Relaxed structures from a DFT study of an ordered monolayer of the thiol C4H10S (R-SH → RS* + H*, R = butyl, H* on a surface anion) on bare monoclinic HfO2(001)

They can include metastable forms, forms that only their symmetry keeps from distorting, and reference structures, such as a clean host or a free molecule. Many lattices were held, and may come from another functional. Learned potentials proposed many of the starting structures, and made any amorphous part.

A slab (4 C, 10 H, 8 Hf, 16 O and 1 S atoms), relaxed in rev-vdW-DF2 with the first 6 atoms held:
39
Lattice="5.0895 0 0 0 5.1842 0 0 0 36" pbc="T T F"
O 4.043 3.686 1
O 1.29 1.035 1.263
Hf 2.806 4.949 1.895
Hf 0.106 2.399 2.099
O 1.55 3.67 2.667
O 3.633 1.3 2.998
O 3.939 3.97 3.57
O 0.853 1.624 4.022
Hf 2.483 2.81 4.461
Hf 4.744 0.218 4.832
O 1.272 4.217 5.247
O 3.165 1.295 5.751
O 3.617 3.825 6.151
O 0.398 0.918 6.73
Hf 2.08 4.958 7.077
Hf 4.3 2.363 7.497
O 0.893 3.502 7.839
O 2.769 1.249 8.404
O 3.213 3.909 8.774
O 5.06 1.731 9.432
Hf 1.601 2.894 9.754
Hf 3.942 0.154 10.035
O 0.521 4.362 10.438
O 2.459 1.378 10.946
H 2.336 1.309 11.911
H 4.683 2.294 11.93
S 3.036 4.058 12.099
C 4.372 2.98 12.739
H 0.153 3.618 12.96
H 0.409 0.684 13.664
H 3.116 1.504 13.738
C 3.965 2.177 13.968
C 0.042 1.33 14.485
H 0.881 1.998 14.754
H 3.61 2.858 14.762
H 3.904 4.985 15.427
C 4.747 0.464 15.683
H 0.498 5.017 16.012
H 4.435 1.085 16.538

A slab (4 C, 10 H, 8 Hf, 16 O and 1 S atoms), relaxed in rev-vdW-DF2 with the first 6 atoms held:
39
Lattice="5.0895 0 0 0 5.1842 0 0 0 36" pbc="T T F"
O 4.043 3.686 1
O 1.29 1.035 1.263
Hf 2.806 4.949 1.895
Hf 0.106 2.399 2.099
O 1.55 3.67 2.667
O 3.633 1.3 2.998
O 3.939 3.97 3.572
O 0.852 1.628 4.022
Hf 2.481 2.813 4.462
Hf 4.745 0.22 4.831
O 1.277 4.228 5.237
O 3.164 1.298 5.759
O 3.615 3.825 6.157
O 0.397 0.915 6.726
Hf 2.081 4.962 7.078
Hf 4.29 2.354 7.498
O 0.897 3.488 7.806
O 2.762 1.241 8.415
O 3.224 3.915 8.802
O 0.004 1.691 9.406
Hf 1.591 2.882 9.706
Hf 3.944 0.172 10.088
O 0.55 4.355 10.431
O 2.654 1.601 10.99
H 2.919 2.109 11.805
S 3.362 4.168 12.268
H 1.241 0.11 12.578
C 2.016 4.916 13.261
H 0.899 3.115 13.656
H 2.451 0.585 13.811
C 1.429 3.897 14.233
H 4.754 5.061 14.674
H 2.244 3.393 14.784
C 0.459 4.532 15.231
H 4.393 2.721 15.588
H 0.993 0.116 15.822
C 4.927 3.494 16.165
H 0.612 2.984 16.762
H 4.21 3.951 16.864

A slab (4 C, 10 H, 8 Hf, 16 O and 1 S atoms), relaxed in rev-vdW-DF2 with the first 6 atoms held:
39
Lattice="5.0895 0 0 0 5.1842 0 0 0 36" pbc="T T F"
O 4.043 3.686 1
O 1.29 1.035 1.263
Hf 2.806 4.949 1.895
Hf 0.106 2.399 2.099
O 1.55 3.67 2.667
O 3.633 1.3 2.998
O 3.938 3.97 3.571
O 0.855 1.622 4.019
Hf 2.482 2.811 4.462
Hf 4.744 0.22 4.832
O 1.269 4.215 5.25
O 3.167 1.297 5.751
O 3.616 3.828 6.152
O 0.402 0.926 6.728
Hf 2.081 4.962 7.078
Hf 4.303 2.368 7.499
O 0.888 3.515 7.85
O 2.772 1.253 8.402
O 3.211 3.911 8.773
O 5.065 1.726 9.436
Hf 1.605 2.893 9.762
Hf 3.945 0.153 10.033
O 0.5 4.342 10.453
O 2.453 1.364 10.944
H 2.295 1.222 11.896
H 4.895 2.583 12.096
S 2.968 4.056 12.069
C 4.198 2.963 12.862
H 3.66 2.096 13.287
H 0.473 4.493 13.516
C 4.959 3.685 13.967
H 1.496 2.266 14.052
H 4.24 4.162 14.657
C 0.784 2.744 14.752
H 0.185 1.922 15.189
H 2.112 4.326 15.432
C 1.552 3.474 15.852
H 2.27 2.812 16.362
H 0.863 3.874 16.614

A slab (8 C, 20 H, 24 Hf, 48 O and 2 S atoms), relaxed in rev-vdW-DF2 with the first 18 atoms held:
102
Lattice="-10.179 5.1842 0 -5.0895 -5.1842 0 0 0 36" pbc="T T F"
O -11.226 -1.498 1
O -6.136 -1.498 1
O -11.226 3.686 1
O -13.978 1.035 1.263
O -8.889 1.035 1.263
O -3.799 1.035 1.263
Hf -12.462 -0.235 1.895
Hf -7.373 -0.235 1.895
Hf -2.283 -0.235 1.895
Hf -4.983 -2.785 2.099
Hf -10.072 2.399 2.099
Hf -4.983 2.399 2.099
O -8.629 -1.515 2.667
O -3.539 -1.515 2.667
O -8.629 3.67 2.667
O -6.546 -3.885 2.998
O -11.635 1.299 2.998
O -6.546 1.299 2.998
O -11.33 -1.21 3.562
O -6.248 -1.219 3.583
O -11.334 3.962 3.581
O -4.219 -3.597 4
O -9.306 1.596 3.991
O -4.229 1.611 4.009
Hf -7.705 -2.376 4.472
Hf -2.607 -2.395 4.461
Hf -7.688 2.794 4.453
Hf -5.433 -4.97 4.837
Hf -10.521 0.226 4.828
Hf -5.427 0.218 4.825
O -8.934 -0.996 5.302
O -3.842 -1.015 5.264
O -8.945 4.144 5.303
O -7.006 -3.901 5.733
O -12.105 1.272 5.738
O -7 1.275 5.715
O -11.639 -1.366 6.113
O -6.591 -1.371 6.183
O -1.486 -1.368 6.174
O -4.668 -4.229 6.703
O -4.665 0.939 6.702
O -9.731 1.026 6.689
Hf -3.053 -0.295 7.096
Hf -13.171 -0.234 7.057
Hf -8.079 -0.176 7.083
Hf -5.929 -2.859 7.487
Hf -10.934 2.417 7.549
Hf -5.772 2.43 7.502
O -4.306 -1.682 7.881
O -9.294 -1.516 7.972
O -9.366 3.678 8.034
O -7.492 -3.926 8.329
O -7.39 1.358 8.333
O -12.5 1.267 8.368
O -11.998 -1.251 8.657
O -1.944 -1.288 8.823
O -6.931 -1.222 8.893
O -10.119 1.663 9.398
O -5.055 1.744 9.414
O -5.173 -3.657 9.474
Hf -8.381 2.671 9.605
Hf -3.459 -2.539 9.71
Hf -8.655 -2.101 9.952
Hf -5.888 0.03 10.124
Hf -11.452 0.214 10.086
Hf -1.61 0.381 10.097
O -4.17 -0.875 10.548
O -9.896 -0.828 10.764
O -7.425 1.338 10.907
O -7.856 -3.588 11.009
O -12.887 -1.097 11.006
O -12.573 1.603 10.986
H -13.537 -0.804 11.694
H -7.555 1.311 11.875
S -10.549 4.338 11.913
H -5.472 -2.933 12.137
S -6.919 -0.98 12.187
H -10.471 1.613 12.61
H -2.329 -1.991 12.759
C -5.845 -2.267 12.93
C -11.515 3.409 13.175
H -4.977 -1.737 13.359
H -7.441 -3.584 13.511
C -10.799 2.111 13.541
H -10.721 -0.677 13.609
H -12.624 0.991 13.752
C -6.584 -3.078 13.99
H -1.449 -1.112 14.048
H -9.879 2.337 14.113
H -5.896 -3.876 14.333
C -11.69 1.144 14.324
C -11.004 -0.203 14.565
H -7.693 -1.432 14.841
H -11.661 -0.898 15.109
C -7.064 -2.268 15.193
H -10.081 -0.081 15.156
H -11.982 1.6 15.288
H -6.195 -1.811 15.702
H -3.661 1.632 15.694
C -7.857 -3.125 16.18
H -7.251 -3.964 16.558
H -8.196 -2.539 17.048

A slab (8 C, 20 H, 24 Hf, 48 O and 2 S atoms), relaxed in rev-vdW-DF2 with the first 18 atoms held:
102
Lattice="-10.179 5.1842 0 -5.0895 -5.1842 0 0 0 36" pbc="T T F"
O -11.226 -1.498 1
O -6.136 -1.498 1
O -11.226 3.686 1
O -13.978 1.035 1.263
O -8.889 1.035 1.263
O -3.799 1.035 1.263
Hf -12.462 -0.235 1.895
Hf -7.373 -0.235 1.895
Hf -2.283 -0.235 1.895
Hf -4.983 -2.785 2.099
Hf -10.072 2.399 2.099
Hf -4.983 2.399 2.099
O -8.629 -1.515 2.667
O -3.539 -1.515 2.667
O -8.629 3.67 2.667
O -6.546 -3.885 2.998
O -11.635 1.299 2.998
O -6.546 1.299 2.998
O -11.325 -1.226 3.569
O -6.249 -1.212 3.596
O -11.337 3.972 3.571
O -4.233 -3.564 4.004
O -9.303 1.597 3.998
O -4.228 1.604 4.008
Hf -7.699 -2.387 4.479
Hf -2.623 -2.365 4.454
Hf -7.691 2.801 4.46
Hf -5.448 -4.947 4.823
Hf -10.505 0.208 4.819
Hf -5.429 0.223 4.847
O -8.912 4.219 5.223
O -8.927 -1.022 5.305
O -3.847 -0.996 5.286
O -7.01 -3.888 5.739
O -12.086 1.295 5.724
O -7.002 1.29 5.761
O -1.493 -1.343 6.143
O -11.649 -1.362 6.157
O -6.566 -1.354 6.222
O -4.666 -4.221 6.701
O -9.744 0.953 6.667
O -4.639 0.984 6.718
Hf -13.204 -0.235 7.041
Hf -8.098 -0.222 7.108
Hf -3.012 -0.234 7.118
Hf -11.002 2.352 7.418
Hf -5.846 2.379 7.525
Hf -5.831 -2.81 7.565
O -9.338 3.512 7.773
O -4.199 -1.628 7.954
O -9.37 -1.534 8.005
O -12.51 1.253 8.341
O -7.298 -4.01 8.401
O -7.375 1.252 8.411
O -1.826 -1.353 8.825
O -12.118 -1.277 8.772
O -7.017 -1.273 8.89
O -10.139 1.581 9.287
O -5.035 1.675 9.414
O -5.027 -3.513 9.469
Hf -8.608 2.815 9.605
Hf -3.389 -2.385 9.897
Hf -8.693 -2.171 9.917
Hf -1.092 0.126 10.037
Hf -11.417 0.251 9.978
Hf -6.158 0.136 10.104
O -9.583 4.255 10.452
O -4.595 -0.916 10.564
O -9.996 -0.944 10.725
O -7.661 -3.737 10.915
O -12.663 1.328 10.994
O -7.431 1.755 11.001
H -2.688 1.265 11.869
H -7.611 1.624 11.952
S -2.062 -1.077 12.089
S -7.361 -0.94 12.132
H -10.435 2.497 12.114
H -5.575 -2.584 12.154
C -6.176 -2.093 12.934
C -10.941 3.098 12.887
H -9.478 4.674 12.917
H -6.78 -2.864 13.445
H -4.679 -0.626 13.42
H -11.458 2.397 13.564
H -8.39 2.46 13.618
C -9.941 3.974 13.634
H -3.738 -2.914 13.818
C -5.27 -1.399 13.942
H -12.364 -0.516 14.117
C -8.843 3.171 14.336
H -10.477 4.589 14.381
C -4.319 -2.399 14.606
H -5.882 -0.888 14.707
C -12.842 -1.111 14.914
H -4.908 -3.183 15.119
H -2.764 -0.959 15.099
H -9.284 2.543 15.131
H -6.967 3.493 15.422
C -3.368 -1.733 15.6
H -13.266 -0.403 15.646
H -2.677 -2.464 16.051
H -3.923 -1.248 16.418

A slab (8 C, 20 H, 24 Hf, 48 O and 2 S atoms), relaxed in rev-vdW-DF2 with the first 18 atoms held:
102
Lattice="-10.179 5.1842 0 -5.0895 -5.1842 0 0 0 36" pbc="T T F"
O -11.226 -1.498 1
O -6.136 -1.498 1
O -11.226 3.686 1
O -13.978 1.035 1.263
O -8.889 1.035 1.263
O -3.799 1.035 1.263
Hf -12.462 -0.235 1.895
Hf -7.373 -0.235 1.895
Hf -2.283 -0.235 1.895
Hf -4.983 -2.785 2.099
Hf -10.072 2.399 2.099
Hf -4.983 2.399 2.099
O -8.629 -1.515 2.667
O -3.539 -1.515 2.667
O -8.629 3.67 2.667
O -6.546 -3.885 2.998
O -11.635 1.299 2.998
O -6.546 1.299 2.998
O -11.33 -1.209 3.559
O -6.247 -1.221 3.588
O -11.332 3.965 3.578
O -4.225 -3.592 4.008
O -9.311 1.602 3.99
O -4.229 1.614 4.017
Hf -7.689 2.795 4.445
Hf -7.702 -2.378 4.478
Hf -2.605 -2.395 4.461
Hf -5.435 -4.973 4.844
Hf -10.524 0.23 4.824
Hf -5.42 0.213 4.826
O -8.931 -0.991 5.292
O -3.833 -1.01 5.269
O -8.941 4.148 5.305
O -12.113 1.269 5.736
O -6.995 1.268 5.684
O -7.012 -3.905 5.751
O -11.639 -1.368 6.107
O -6.591 -1.375 6.2
O -1.477 -1.369 6.16
O -4.682 -4.244 6.723
O -4.678 0.923 6.731
O -9.74 1.016 6.682
Hf -3.044 -0.3 7.101
Hf -13.168 -0.23 7.062
Hf -8.075 -0.161 7.068
Hf -5.932 -2.865 7.516
Hf -5.775 2.445 7.477
Hf -10.92 2.435 7.553
O -4.29 -1.712 7.864
O -9.271 -1.531 7.957
O -9.337 3.665 8.037
O -7.405 1.414 8.236
O -7.54 -3.904 8.36
O -12.494 1.275 8.378
O -11.969 -1.226 8.66
O -1.916 -1.289 8.781
O -6.907 -1.201 8.96
O -10.11 1.671 9.392
O -5.201 -3.636 9.487
O -5.149 1.815 9.498
Hf -8.343 2.638 9.605
Hf -3.442 -2.557 9.689
Hf -8.664 -2.101 9.919
Hf -11.425 0.223 10.094
Hf -1.686 0.387 10.126
Hf -5.825 0.03 10.195
O -3.976 -0.756 10.44
O -9.768 -0.721 10.782
O -7.638 1.107 10.831
O -12.792 -1.16 11.022
O -12.558 1.591 10.987
O -7.801 -3.466 11.064
H -8.344 0.513 11.201
H -13.395 -0.914 11.763
S -10.537 4.29 11.832
H -5.32 -2.919 12.003
S -6.488 -0.827 12.405
H -12.295 2.965 12.804
C -5.38 -2.218 12.851
H -4.378 -1.795 13.025
C -1.537 -1.361 13.174
H -2.217 -0.507 13.335
H -6.888 -3.366 13.878
C -5.875 -2.971 14.08
H -5.213 -3.849 14.21
H -10.327 2.595 14.28
C -10.985 3.465 14.462
H -10.329 4.299 14.767
H -6.579 -1.301 15.258
H -12.633 2.321 15.276
C -5.884 -2.151 15.369
H -4.882 -1.711 15.526
C -11.971 3.149 15.59
H -2.447 -1.158 15.75
H -7.28 -3.429 16.454
C -6.275 -2.993 16.583
H -5.569 -3.827 16.731
H -10.639 1.893 16.775
C -11.272 2.785 16.9
H -10.626 3.609 17.244
H -6.286 -2.395 17.506
H -12 2.574 17.698
